Relaxed crystal structures

Cu2ZrIn (Fm-3m), relaxed in PBEsol:
{"group": "Fm-3m", "cell": {"a": 6.343}, "sites": [["Cu", "8c", 0.25, 0.25, 0.25], ["Zr", "4a", 0, 0, 0], ["In", "4b", 0.5, 0.5, 0.5]]}

Pt2HfIn (Fm-3m), relaxed in r2SCAN:
{"group": "Fm-3m", "cell": {"a": 6.582}, "sites": [["Pt", "8c", 0.25, 0.25, 0.25], ["Hf", "4a", 0, 0, 0], ["In", "4b", 0.5, 0.5, 0.5]]}
